Relaxed structures: amorphous Sb45As5Se50

A learned potential made each cell by melting and quenching, and DFT then relaxed it at 0 K.

A cell of the glass, with its volume free (5 As, 45 Sb and 50 Se atoms), relaxed in r2SCAN+rVV10:
100
Lattice="14.4864 0 0 0 14.4864 0 0 0 14.4864" pbc="T T T"
Sb 1.784 2.799 0.088
Se 7.606 3.664 0.16
Sb 12.524 1.953 0.342
Sb 7.669 1.039 0.566
Se 1.571 10.781 0.609
Se 1.882 5.213 0.979
Se 7.414 8.047 1.164
Sb 1.66 13.363 1.223
Sb 4.888 7.611 1.495
Sb 12.977 10.159 1.504
Se 14.104 7.815 1.594
Se 13.593 13.783 1.707
Se 7.895 12.536 1.799
Se 10.537 9.125 1.918
Sb 10.479 12.999 1.88
Sb 10.185 1.417 2.01
Se 10.096 5.428 1.955
Se 2.184 1.791 2.51
Sb 4.782 4.804 2.464
Se 6.167 1.41 2.701
Se 12.991 3.459 3.195
Sb 7.665 9.439 3.394
Sb 1.411 8.372 3.464
Sb 2.833 11.976 3.512
Se 7.164 5.296 3.646
Sb 11.048 7.2 3.658
Sb 6.295 13.482 3.698
Se 5.117 8.902 3.787
Sb 1.018 3.609 3.977
As 0.499 10.817 4.283
Se 11.182 12.528 4.349
Sb 13.469 13.888 4.424
Sb 8.235 3.034 4.696
Se 3.706 5.274 4.769
Sb 11.798 1.831 4.895
Se 3.003 14.125 5.011
As 8.767 7.54 5.075
Se 0.393 6.853 5.294
Se 7.98 14.412 5.399
Sb 5.879 6.564 5.669
Se 12.13 9.674 5.92
Se 0.964 2.008 6.031
Se 6.507 11.056 6.03
Se 9.928 4.449 6.183
Se 6.49 2.761 6.641
Se 3.327 9.224 6.691
Sb 1.058 10.471 6.861
Sb 13.331 3.217 6.95
Sb 8.569 12.393 6.992
Sb 9.791 9.054 7.057
Sb 13.782 8.182 7.243
Sb 3.556 13.395 7.435
Se 13.387 13.496 7.427
As 6.908 4.903 7.695
Se 10.339 0.662 7.751
Sb 5.142 10.421 8.221
Sb 3.569 6.404 8.331
Se 6.659 8.284 8.35
Sb 9.198 3.042 8.377
Se 1.228 5.31 8.394
Se 10.534 6.984 8.431
Sb 3.352 1.53 8.709
Sb 1.029 12.891 8.839
Sb 12.712 1.151 8.883
Se 7.144 13.038 9.05
Se 5.233 4.658 9.432
Se 11.285 3.892 9.803
Se 13.38 10.046 9.908
Se 1.172 0.949 10.011
Sb 11.454 11.813 10.125
As 9.469 10.028 10.355
Se 3.571 7.931 10.484
Sb 9.086 13.964 10.561
Se 4.908 0.662 10.659
Sb 0.186 4.686 10.72
Sb 11.137 8.001 10.845
Sb 6.159 7.442 10.881
Se 8.043 1.792 11.041
Se 2.997 11.743 11.25
Se 6.213 9.978 11.735
Se 2.524 4.276 11.835
Se 14.435 6.92 11.93
Sb 10.17 3.293 12.132
Sb 0.221 10.302 12.268
Se 14.32 12.887 12.385
Sb 3.163 14.239 12.372
Se 11.468 1.072 12.512
Se 9.366 6.743 12.562
Sb 5.826 3.57 12.738
Sb 8.562 10.304 12.85
Se 8.258 12.894 12.825
Sb 11.813 12.403 12.968
Sb 2.439 6.56 13.105
Se 5.215 6.031 13.423
As 12.331 9.828 13.427
Sb 3.871 10.675 13.464
Se 12.431 4.354 13.602
Se 4.285 1.996 14.214
Se 4.752 13.008 14.166
Sb 11.237 6.624 14.444

A cell of the glass, with its volume free (5 As, 45 Sb and 50 Se atoms), relaxed in r2SCAN+rVV10:
100
Lattice="14.4423 0 0 0 14.4423 0 0 0 14.4423" pbc="T T T"
Se 5.333 8.776 0.006
Se 10.877 2.855 0.141
Sb 2.34 6.58 0.073
Sb 0.59 13.037 0.081
Se 8.182 14.44 0.079
Sb 10.077 8.333 0.234
Sb 5.801 1.005 0.357
Se 8.34 6.417 0.582
Se 14.322 7.113 0.789
Se 2.247 0.575 0.871
Sb 3.282 10.293 1.328
Se 8.625 10.182 1.659
Se 5.134 12.092 1.714
Se 5.527 5.293 2.025
Sb 9.664 0.755 2.226
Sb 6.765 7.65 2.24
Sb 1.858 3.389 2.332
As 13.643 3.525 2.366
Se 1.07 11.847 2.356
Sb 13.632 0.877 2.565
Se 8.302 2.77 3.242
Sb 13.479 9.918 3.186
Sb 2.994 14.103 3.266
Sb 10.016 4.773 3.447
Se 1.991 5.824 3.39
Se 7.99 13.395 3.406
Se 11.802 11.86 3.503
Se 4.664 1.678 3.649
Se 11.409 8.007 3.601
Se 3.74 9.699 3.937
Sb 4.342 5.005 4.277
Se 1.036 1.032 4.436
Se 11.851 0.828 4.513
As 8.188 6.456 4.528
Se 7.865 10.162 5.123
Sb 6.485 0.705 5.189
Sb 13.258 6.55 5.362
As 5.053 7.263 5.416
Sb 13.21 13.106 5.395
Sb 9.232 12.349 5.486
Sb 9.729 8.347 5.626
Se 0.01 10.16 5.641
Sb 2.406 11.456 5.591
Sb 2.443 7.845 5.755
Se 5.183 12.897 5.76
Sb 11.549 4.186 5.877
Se 9.791 1.492 7.002
Sb 6.958 6.248 6.995
Se 6.464 3.692 7.059
Se 0.93 5.807 7.195
Se 12.373 7.995 7.382
As 3.445 9.721 7.412
Se 11.741 12.518 7.499
Se 13.512 1.538 7.563
Se 10.062 5.373 7.699
Se 2.67 2.229 7.763
Se 1.333 13.149 7.824
Sb 7.458 12.908 7.889
Sb 5.152 0.212 7.957
Sb 6.864 10.079 8.347
Sb 8.641 3.287 8.545
Sb 13.126 4.476 8.918
Sb 13.895 11.586 8.91
Sb 11.398 0.772 8.988
Se 9.369 10.122 8.962
Sb 14.184 7.291 9.121
Sb 2.876 4.413 9.237
Sb 0.894 1.126 9.348
As 2.063 9.774 9.443
Sb 3.643 12.151 9.421
Se 5.278 7.106 9.885
Se 8.697 13.735 10.116
Se 12.29 9.36 10.447
Sb 6.765 1.089 10.516
Se 11.421 3.136 10.456
Se 0.668 3.717 10.55
Sb 10.041 8.044 10.605
Se 5.816 10.881 10.65
Se 4.363 3.261 11.077
Se 7.906 5.086 11.143
Se 13.541 13.008 11.073
Sb 3.867 8.833 11.272
Sb 2.917 13.783 11.729
Se 2.181 6.69 11.896
Sb 5.434 5.47 11.999
Sb 8.424 2.792 12.319
Sb 11.499 11.577 12.282
Sb 5.676 13.772 12.475
Se 9.018 9.472 12.551
Se 11.428 6.533 12.793
Sb 13.562 8.019 12.802
Sb 11.498 0.935 12.903
Se 2.353 11.618 13.116
Se 14.047 1.492 13.166
Se 6.594 3.381 14.012
Se 12.852 10.242 14.075
Sb 13.436 3.874 14.154
Se 2.051 4.013 14.185
Sb 6.839 10.959 14.404
Se 11.452 13.274 14.441

A cell of the glass, with its volume free (5 As, 45 Sb and 50 Se atoms), relaxed in r2SCAN+rVV10:
100
Lattice="14.5308 0 0 0 14.5308 0 0 0 14.5308" pbc="T T T"
Se 0.676 1.313 0.073
Sb 3.113 4.2 0.148
Sb 4.961 7.582 0.116
Se 4.683 11.371 0.182
Sb 6.199 13.482 0.364
Se 4.277 0.775 0.512
As 5.664 4.964 0.493
Sb 10.499 7.543 0.557
Sb 7.739 2.21 0.821
Sb 13.223 10.63 0.818
Se 8.486 9.144 0.907
Se 11.625 1.381 1.076
Sb 1.266 7.617 1.352
Sb 13.82 0.018 1.92
Sb 9.501 0.196 2.028
Sb 14.196 3.764 2
Sb 8.637 4.548 2.234
Se 1.864 12.824 2.155
Se 2.088 4.714 2.538
Se 3.782 8.115 2.47
Sb 5.161 10.716 2.708
Sb 5.947 5.151 3.173
Se 5.703 13.3 3.347
Se 12.961 5.583 3.408
Sb 8.921 9.863 3.437
Se 11.351 8.916 3.538
Sb 3.34 14.383 3.622
Se 11.52 12.674 3.743
Se 14.382 1.792 3.845
Se 0.228 10.108 3.752
Se 5.385 2.741 4.06
As 10.061 3.369 4.15
Se 7.691 7.689 4.148
As 9.188 1.122 4.499
Sb 3.128 10.595 4.85
Sb 12.66 10.637 5.034
Sb 3.023 3.215 5.172
Sb 1.297 6.674 5.176
Sb 11.57 0.187 5.401
Sb 12.704 4.056 5.529
Se 2.594 12.955 5.701
Se 3.663 5.691 5.8
Se 5.678 10.704 5.997
Sb 6.029 8.155 6.143
Sb 8.955 4.53 6.299
Sb 8.177 12.647 6.511
Se 11.114 5.974 6.639
Se 6.275 14.495 6.689
Se 0.327 4.911 6.821
Se 9.458 9.811 6.904
Sb 1.404 8.951 7.047
Se 10.409 13.716 7.473
Se 3.666 2.145 7.554
Sb 6.099 2.926 7.671
Se 0.854 0.69 7.901
Sb 8.027 8.081 8.232
Sb 9.659 2.516 8.402
Se 12.262 2.845 8.409
Se 13.679 8.277 8.387
Se 5.559 5.444 8.571
Sb 11.503 10.103 8.619
As 3.258 7.995 8.738
Sb 4.263 10.952 8.84
Se 0.752 11.815 8.998
Sb 13.531 13.749 9.001
Se 7.856 12.339 9.103
Sb 5.553 13.642 9.068
Sb 2.627 5.328 9.185
Sb 11.803 5.291 9.371
Se 9.355 4.623 9.917
Se 6.811 2.011 9.982
Sb 6.699 9.928 10.088
Sb 1.259 1.908 10.169
Se 10.572 8.448 10.286
Sb 14.239 9.937 10.411
Se 0.355 6.111 10.604
Se 10.972 12.236 10.98
Sb 6.141 5.282 11.116
Se 3.131 0.382 11.18
Sb 2.323 8.75 11.165
Se 14.044 0.313 11.287
Se 3.467 11.064 11.359
Se 3.7 4.409 11.483
Se 5.545 7.75 11.55
Se 12.292 3.632 11.872
Sb 5.204 1.649 12.159
Se 6.478 13.899 12.251
Sb 9.871 10.423 12.464
Sb 0.138 4.6 12.662
Se 9.457 6.355 13.045
Se 9.002 2.463 13.092
Sb 11.385 13.838 13.117
Se 12.005 9.089 13.452
Se 13.68 12.614 13.718
As 2.558 6.668 13.763
Sb 10.766 4.215 13.906
Sb 2.297 13.755 14.247
Se 0.973 9.827 14.429
Se 13.627 6.082 14.5
Se 9.905 12.225 14.497

A cell of the glass, with its volume free (5 As, 45 Sb and 50 Se atoms), relaxed in r2SCAN+rVV10:
100
Lattice="14.4767 0 0 0 14.4767 0 0 0 14.4767" pbc="T T T"
Se 3.097 7.701 0.24
Se 13.079 13.247 0.171
Se 7.889 0.328 0.401
Sb 10.178 8.516 0.446
Se 4.136 13.496 0.481
Sb 3.214 10.297 0.623
Se 7.594 8.617 0.725
Se 4.771 2.803 0.769
Se 8.471 4.509 1.062
Se 0.026 5.469 1.502
Sb 0.445 14.365 1.539
Sb 9.438 1.761 1.796
Sb 9.927 11.849 1.811
Sb 6.721 6.424 1.913
Sb 5.557 0.671 1.999
Se 1.066 10.337 2.204
As 12.274 10.599 2.215
Se 13.599 1.916 2.437
Sb 1.442 3.298 2.513
Se 10.927 6.993 2.454
Sb 1.879 7.255 2.5
Sb 6.373 11.199 2.738
Se 3.693 5.365 2.929
Se 10.924 14.115 2.857
Se 5.168 8.927 3.252
Se 3.197 1.1 3.684
Sb 13.559 12.323 3.837
Se 8.036 1.997 4.033
Se 8.678 11.035 3.957
Sb 11.511 8.952 4.166
Sb 8.336 6.792 4.304
Sb 9.614 4.146 4.602
Sb 3.055 13.167 4.626
Se 13.994 8.239 4.737
Se 5.586 12.538 4.84
As 0.693 4.312 4.899
Sb 1.082 10.39 4.852
Sb 9.895 14.26 5.281
Sb 3.181 5.226 5.508
As 14.062 0.56 5.604
As 2.743 7.896 5.695
Se 6.213 6.18 5.776
Sb 5.295 8.648 5.892
Se 11.818 12.264 5.873
Sb 11.803 1.88 6.116
Se 11.812 5.825 6.063
Se 4.879 2.473 6.586
Sb 1.192 2.369 6.721
Se 8.966 3.686 7.075
Se 2.781 13.538 7.141
Sb 14.114 5.908 7.282
Se 8.024 10.685 7.395
Se 9.609 7.785 7.566
Sb 12.631 9.287 7.643
Se 7.228 14.292 7.588
Sb 13.491 13.476 7.728
Se 0.519 10.379 8.006
Sb 6.029 4.175 8.289
Sb 2.117 8.229 8.345
Se 11.567 0.644 8.45
Sb 4.623 0.684 8.426
Se 13.977 3.599 8.436
Sb 10.495 5.512 8.408
Sb 7.371 8.329 8.777
Se 4.14 9.792 8.778
Se 3.802 5.56 8.92
Se 11.427 11.156 9.061
Sb 8.391 1.17 9.436
Se 13.045 7.289 9.353
Sb 7.006 11.922 9.368
Se 2.425 1.845 10.109
Se 7.916 5.79 10.056
Se 6.143 2.398 10.317
Sb 2.114 4.378 10.491
Sb 10.821 9.455 10.926
Sb 2.983 10.981 10.975
Se 14.244 13.497 11.029
Se 8.413 13.592 11.054
Sb 7.983 9.76 11.226
Se 4.404 13.428 11.189
Sb 11.526 13.309 11.292
Se 1.835 8.356 11.422
Sb 14.012 1.498 11.821
Se 13.26 4.806 12.108
Se 9.958 3.197 12.173
Sb 14.309 9.81 12.192
Sb 7.471 6.442 12.516
Se 3.616 4.444 12.645
Se 4.877 10.109 12.587
As 10.098 6.917 12.788
Sb 3.69 1.849 12.933
Se 11.184 11.238 12.873
Sb 5.843 12.557 13.118
Sb 7.541 3.584 13.228
Sb 0.625 6.228 13.426
Se 1.473 11.491 13.528
Sb 11.718 0.735 13.561
Sb 11.283 4.736 13.808
Se 1.162 1.721 13.928
Se 13.539 8.227 14.109

A cell of the glass, with its volume free (5 As, 45 Sb and 50 Se atoms), relaxed in r2SCAN+rVV10:
100
Lattice="14.4666 0 0 0 14.4666 0 0 0 14.4666" pbc="T T T"
Se 7.511 10.296 0.148
Se 5.063 2.084 0.266
Sb 12.62 8.085 0.547
Sb 7.122 7.608 0.947
Se 12.226 3.751 1.056
Se 14.425 12.856 1.19
Sb 2.003 0.057 1.384
Sb 11.387 1.201 1.511
Se 3.756 8.542 1.596
Se 10.498 9.112 1.742
Se 0.136 8.965 1.922
Sb 5.689 11.404 1.867
Se 10.053 12.874 1.921
Se 6.415 13.848 1.871
Sb 9.31 4.841 1.955
Se 6.64 5.047 2.465
Se 3.349 4.632 2.821
Sb 12.072 11.526 2.831
Se 0.575 1.64 2.861
Sb 12.819 4.072 3.561
Se 12.747 6.621 3.597
Se 8.792 1.845 3.697
Sb 10.123 7.179 3.697
Sb 3.828 7.486 4.026
Sb 4.602 2.301 4.114
Se 7.412 8.257 4.141
Sb 7.885 13.948 4.082
Sb 1.235 11.189 4.178
Sb 8.271 10.659 4.312
Sb 1.318 4.476 4.364
Se 12.777 13.528 4.474
Se 2.601 13.408 4.684
Se 3.527 10.024 4.838
Sb 6.918 3.935 4.882
Se 1.434 7.019 4.969
Se 10.978 10.316 4.993
Sb 0.894 0.722 5.449
Se 5.728 0.078 5.552
Sb 10.388 1.497 6.371
Sb 2.852 2.798 6.38
Se 5.203 5.509 6.37
Se 9.748 5.866 6.493
Se 0.09 10.675 6.455
Se 7.251 11.039 6.622
Sb 12.246 12.091 6.609
Sb 6.17 8.605 6.729
Se 9.479 13.601 6.76
Se 13.315 4.337 7.042
Sb 12.17 6.724 7.371
Se 8.299 2.591 7.58
Sb 6.856 0.39 7.915
Sb 2.66 11.761 7.855
Sb 2.425 6.365 8.111
Sb 8.316 7.302 8.225
Se 10.899 9.576 8.208
As 1.407 14.059 8.347
Se 4.766 2.02 8.458
Se 11.933 0.888 8.587
Sb 6.386 5.204 8.696
Se 0.575 7.959 8.925
Se 5.37 9.343 9.226
Sb 12.564 3.259 9.318
Se 4.705 12.712 9.273
Se 11.448 6.195 9.825
Sb 8.825 10.898 9.796
Se 13.671 11.171 9.81
Sb 3.39 0.312 10.047
Sb 4.589 7.036 10.07
Se 0.464 2.564 10.217
Sb 1.671 10.387 10.23
Sb 1.628 4.833 10.462
Sb 11.63 8.725 10.529
Sb 14.276 13.579 10.51
Se 10.695 12.588 10.739
Sb 9.246 0.42 10.793
Se 6.939 2.511 11.438
Se 7.096 12.203 11.507
Se 9.249 9.086 11.603
Se 3.576 3.892 11.796
Se 1.795 12.639 11.889
Sb 0.202 6.798 12.095
As 10.972 1.91 12.215
Se 9.165 5.322 12.404
Se 2.344 8.202 12.644
Sb 5.714 10.407 12.681
Sb 5.67 0.612 12.781
Se 5.893 6.708 13.299
As 8.355 14.168 13.262
Se 12.922 10.218 13.437
Sb 12.434 14.46 13.46
Sb 10.394 12.34 13.62
Se 1.193 1.243 13.657
Sb 7.515 3.784 13.698
Se 0.288 5.05 13.968
As 9.445 1.789 14.134
Sb 2.49 3.442 14.177
Se 4.238 12.009 14.217
Sb 3.487 6.587 14.391
As 9.503 6.662 14.395
Sb 0.843 10.66 14.445

A cell of the glass, with its volume free (5 As, 45 Sb and 50 Se atoms), relaxed in r2SCAN+rVV10:
100
Lattice="14.4488 0 0 0 14.4488 0 0 0 14.4488" pbc="T T T"
Sb 10.697 0.456 0.002
Sb 10.784 10.088 0.091
Se 13.274 10.675 0.213
Se 2.025 2.138 0.295
Se 13.237 0.693 0.375
Se 13.062 4.299 0.516
Se 1.05 7.876 0.54
Se 7.217 11.664 0.934
Sb 6.224 7.044 1.076
Se 7.754 1.857 1.322
Sb 1.385 5.425 1.345
Se 3.349 10.881 1.421
Se 11.792 7.916 1.569
Sb 9.729 6.267 1.932
Sb 5.872 3.647 2.044
Se 8.209 8.415 2.071
Sb 6.051 13.761 2.204
Sb 3.98 8.178 2.723
Se 9.963 13.302 2.695
Sb 13.063 13.596 2.822
Sb 1.807 2.056 2.947
Se 3.565 5.509 3.004
Se 10.882 2.631 3.095
Se 1.353 13.965 3.094
As 4.621 11.635 3.315
Se 4.382 1.669 3.402
Se 14.281 5.846 3.45
Sb 8.873 1.148 3.668
Sb 13.932 8.559 3.704
Sb 10.503 10.94 3.986
Se 7.234 4.492 4.105
Sb 6.059 9.515 4.392
Sb 12.782 1.475 4.572
Se 12.883 11.654 4.811
Se 11.675 8.1 5.012
Sb 2.82 11.862 5.271
Sb 5.301 5.405 5.646
Se 6.433 13.713 5.56
Sb 1.639 5.812 5.76
Se 8.206 7.589 5.885
Se 0.809 8.764 5.965
Sb 3.97 0.013 6.058
Se 9.088 11.416 6.079
Sb 10.735 0.525 6.364
Sb 1.973 2.897 6.391
Sb 10.623 4.716 6.378
As 4.617 10.404 6.623
Se 0.057 14.111 6.565
Se 13.746 5.443 6.867
As 4.591 3.157 6.959
Se 8.292 3.668 7.295
Sb 12.964 7.902 7.325
Sb 9.594 9.207 7.548
Sb 12.398 12.909 7.534
Sb 7.152 6.082 7.776
Sb 6.317 12.278 7.774
Sb 11.883 2.601 7.961
Se 2.92 6.312 8.384
Se 10.807 6.346 8.387
Sb 2.803 9.254 8.4
Se 4.424 13.843 8.624
As 0.931 2.864 8.904
As 4.47 4.557 8.983
Se 7.457 9.24 9.044
Sb 0.795 0.135 9.063
Se 1.325 11.417 9.067
Se 8.929 0.456 9.259
Sb 9.529 2.95 9.599
Se 10.213 11.518 9.674
Se 12.814 14.293 9.89
Sb 0.309 5.599 10.002
Se 4.395 9.48 10.402
Sb 3.008 2.928 10.584
Sb 12.407 10.258 10.591
Sb 3.087 12.001 10.891
Se 7.661 5.608 11.027
Se 0.305 8.101 11.067
Se 6.608 12.495 11.13
Se 12.416 4.901 11.231
Sb 8.378 10.452 11.212
Se 6.185 1.873 11.492
Sb 5.32 6.602 11.559
Sb 8.082 0.131 11.701
Se 2.072 0.005 11.813
Se 1.851 4.829 11.953
Se 10.941 8.787 12.154
Se 10.795 2.191 12.497
Sb 2.335 8.327 12.622
Sb 13.261 12.288 12.56
Sb 13.341 2.857 12.809
Sb 7.345 3.774 12.895
Se 1.706 10.868 12.907
Se 10.665 12.655 12.986
Se 6.145 8.437 13.281
Se 4.955 4.718 13.438
Sb 12.426 6.486 13.564
Se 9.823 5.978 13.816
Sb 5.124 11.43 13.902
Sb 1.937 14.031 14.396
Se 4.7 14.072 14.351
